Relaxed surfaces of Pd3S8 (R-3)

Miller indices refer to the conventional cell with roughly a = 8.5 Å, c = 9.9 Å. A slab's termination, or an adsorbate's site, needn't be the most stable one. Unless it was free, the lattice is the bulk crystal's, which may come from another functional.

A (10-11) slab with S added as an adsorbate (Pd12S33), relaxed in RPBE with the first 22 atoms held:
45
Lattice="5.8276 5.9832 0 -6.143 5.9832 0 0 0 24.4673" pbc="T T F"
S -1.042 5.077 5.618
S 4.943 5.077 5.618
S -2.806 8.068 5.604
S 3.18 8.068 5.604
Pd -0.364 2.759 6.223
Pd -3.352 5.759 6.225
Pd 2.634 5.759 6.225
Pd -0.522 8.743 6.223
S 0.374 0.406 6.647
S 2.012 3.404 6.557
S 0.217 6.389 6.647
S 1.855 9.387 6.557
S -0.871 3.342 8.864
S -2.77 6.313 8.904
S 3.215 6.313 8.904
S -1.029 9.325 8.864
Pd -0.394 5.74 9.48
Pd 5.591 5.74 9.48
S 0.241 2.156 10.096
S -4.004 5.168 10.056
S 1.982 5.168 10.056
S 0.083 8.139 10.096
S -1.051 5.046 11.86
S 3.031 8.052 11.947
S -1.196 11.047 11.893
S -2.942 8.002 11.993
Pd -0.382 2.639 12.513
Pd -3.491 5.629 12.547
Pd 2.493 5.637 12.478
Pd -0.568 8.64 12.519
S 0.103 6.251 13.026
S 1.992 3.259 13.089
S -5.885 6.238 13.106
S 1.811 9.246 13.084
S -1.018 3.129 14.907
S 2.923 6.112 14.905
S -1.22 9.082 15.006
S -2.804 6.043 15.066
Pd -0.476 5.547 15.442
Pd 5.132 5.504 15.636
S 1.725 4.96 16.06
S -0.166 1.826 16.2
S -0.118 7.835 16.164
S -3.465 4.573 16.372
S -5.164 5.176 17.267

A (10-11) slab with S added as an adsorbate (Pd12S33), relaxed in RPBE with the first 22 atoms held:
45
Lattice="5.8276 5.9832 0 -6.143 5.9832 0 0 0 24.4673" pbc="T T F"
S -1.042 5.077 5.618
S 4.943 5.077 5.618
S -2.806 8.068 5.604
S 3.18 8.068 5.604
Pd -0.364 2.759 6.223
Pd -3.352 5.759 6.225
Pd 2.634 5.759 6.225
Pd -0.522 8.743 6.223
S 0.374 0.406 6.647
S 2.012 3.404 6.557
S 0.217 6.389 6.647
S 1.855 9.387 6.557
S -0.871 3.342 8.864
S -2.77 6.313 8.904
S 3.215 6.313 8.904
S -1.029 9.325 8.864
Pd -0.394 5.74 9.48
Pd 5.591 5.74 9.48
S 0.241 2.156 10.096
S -4.004 5.168 10.056
S 1.982 5.168 10.056
S 0.083 8.139 10.096
S -1.202 11.047 11.828
S -1.056 5.014 11.889
S -2.933 8.005 11.941
S 3.042 8.008 11.94
Pd -0.4 2.622 12.498
Pd -3.488 5.615 12.5
Pd 2.516 5.622 12.494
Pd -0.554 8.591 12.495
S -5.887 6.236 13.031
S 2.008 3.24 13.069
S 0.092 6.192 13.092
S 1.83 9.208 13.075
S -1.057 3.019 14.942
S -1.222 9.128 14.88
S -3.005 6.034 14.974
S 3 6.042 14.964
Pd -0.566 5.445 15.403
Pd -0.717 11.469 15.427
S 1.723 4.888 16.015
S -0.01 1.773 16.138
S -4.286 4.924 16.076
S -0.119 7.758 16.211
S -0.955 7.81 17.973

A (10-11) slab with S added as an adsorbate (Pd12S33), relaxed in RPBE with the first 22 atoms held:
45
Lattice="5.8276 5.9832 0 -6.143 5.9832 0 0 0 24.4673" pbc="T T F"
S -0.021 1.828 5.833
S -0.179 7.812 5.833
S -4.269 4.945 5.927
S 1.717 4.945 5.927
Pd -0.551 5.502 6.538
Pd -0.709 11.485 6.538
S -1.04 3.098 7.036
S -2.985 6.072 7.007
S 3 6.072 7.007
S -1.197 9.082 7.036
S 0.253 0.26 8.897
S 1.991 3.269 8.94
S 0.096 6.243 8.897
S 1.833 9.252 8.94
Pd -0.394 2.668 9.496
Pd -3.466 5.659 9.496
Pd 2.52 5.659 9.496
Pd -0.552 8.651 9.496
S -1.042 5.076 10.096
S 4.944 5.076 10.096
S -2.937 8.05 10.053
S 3.048 8.05 10.053
S 0.246 2.239 11.963
S -3.956 5.253 11.999
S 2.031 5.253 12
S 0.087 8.22 11.962
Pd -0.397 5.813 12.459
Pd 5.588 5.812 12.459
S -2.669 6.368 13.084
S 3.318 6.369 13.086
S -0.787 3.505 13.155
S -0.948 9.486 13.151
S 0.358 6.637 17.548
S 1.953 9.642 17.535
S 0.589 0.63 17.714
S 1.942 3.758 17.868
Pd 2.602 6.025 18.025
Pd -0.297 2.988 18.06
Pd -0.244 8.865 18.217
Pd -3.187 5.85 18.272
S 3.28 8.269 18.518
S -0.909 5.199 18.589
S 5.042 5.244 18.575
S -2.117 7.798 19.276
S 2.622 3.215 19.764

A (10-11) slab with O added as an adsorbate (OPd6S16), relaxed in RPBE with the first 15 atoms held:
23
Lattice="5.9853 0 0 -0.1577 5.9832 0 0 0 24.4673" pbc="T T F"
S 3.337 2.085 5.604
S 4.943 5.077 5.618
Pd 5.621 2.759 6.223
Pd 2.634 5.759 6.225
S 0.374 0.406 6.647
S 2.012 3.404 6.557
S 3.373 0.33 8.904
S 5.114 3.342 8.864
Pd 5.591 5.74 9.48
S 0.241 2.156 10.096
S 1.982 5.168 10.056
S 3.206 2.067 11.914
S 4.944 5.076 11.871
Pd 5.591 2.668 12.471
Pd 2.52 5.659 12.471
S 1.985 3.264 13.036
S 0.278 0.279 13.058
S 3.237 0.129 14.875
S 5.024 3.156 14.927
Pd 5.533 5.577 15.395
S 0.025 1.89 16.144
S 1.747 5.042 16.198
O 1.907 5.662 17.548

A (10-11) slab with O added as an adsorbate (OPd6S16), relaxed in RPBE with the first 15 atoms held:
23
Lattice="5.9853 0 0 -0.1577 5.9832 0 0 0 24.4673" pbc="T T F"
S 3.337 2.085 5.604
S 4.943 5.077 5.618
Pd 5.621 2.759 6.223
Pd 2.634 5.759 6.225
S 0.374 0.406 6.647
S 2.012 3.404 6.557
S 3.373 0.33 8.904
S 5.114 3.342 8.864
Pd 5.591 5.74 9.48
S 0.241 2.156 10.096
S 1.982 5.168 10.056
S 3.206 2.067 11.914
S 4.944 5.076 11.871
Pd 5.591 2.668 12.471
Pd 2.52 5.659 12.471
S 2.004 3.277 13.042
S 0.258 0.293 13.076
S 3.139 0.137 14.919
S 4.958 3.1 14.906
Pd 5.419 5.553 15.426
S 1.718 4.994 16.004
S 5.588 1.762 16.437
O 0.897 2.144 17.071

A (10-11) slab with O added as an adsorbate (OPd6S16), relaxed in RPBE with the first 14 atoms held:
23
Lattice="5.9853 0 0 -0.1577 5.9832 0 0 0 24.4673" pbc="T T F"
S -0.021 1.828 5.833
S 1.717 4.945 5.927
Pd 5.434 5.502 6.538
S 3.158 0.089 7.007
S 4.946 3.098 7.036
S 0.253 0.26 8.897
S 1.991 3.269 8.94
Pd 5.591 2.668 9.496
Pd 2.52 5.659 9.496
S 3.206 2.067 10.053
S 4.944 5.076 10.096
S 0.241 2.156 11.871
S 1.982 5.168 11.911
Pd 5.591 5.74 12.487
S 3.41 0.27 13.07
S 5.165 3.383 13.098
S 0.401 0.398 15.373
S 2.031 3.393 15.441
Pd 5.663 2.76 15.817
Pd 2.661 5.719 15.779
S 3.431 2.019 16.425
S 4.98 5.071 16.421
O 3.334 2.09 17.911
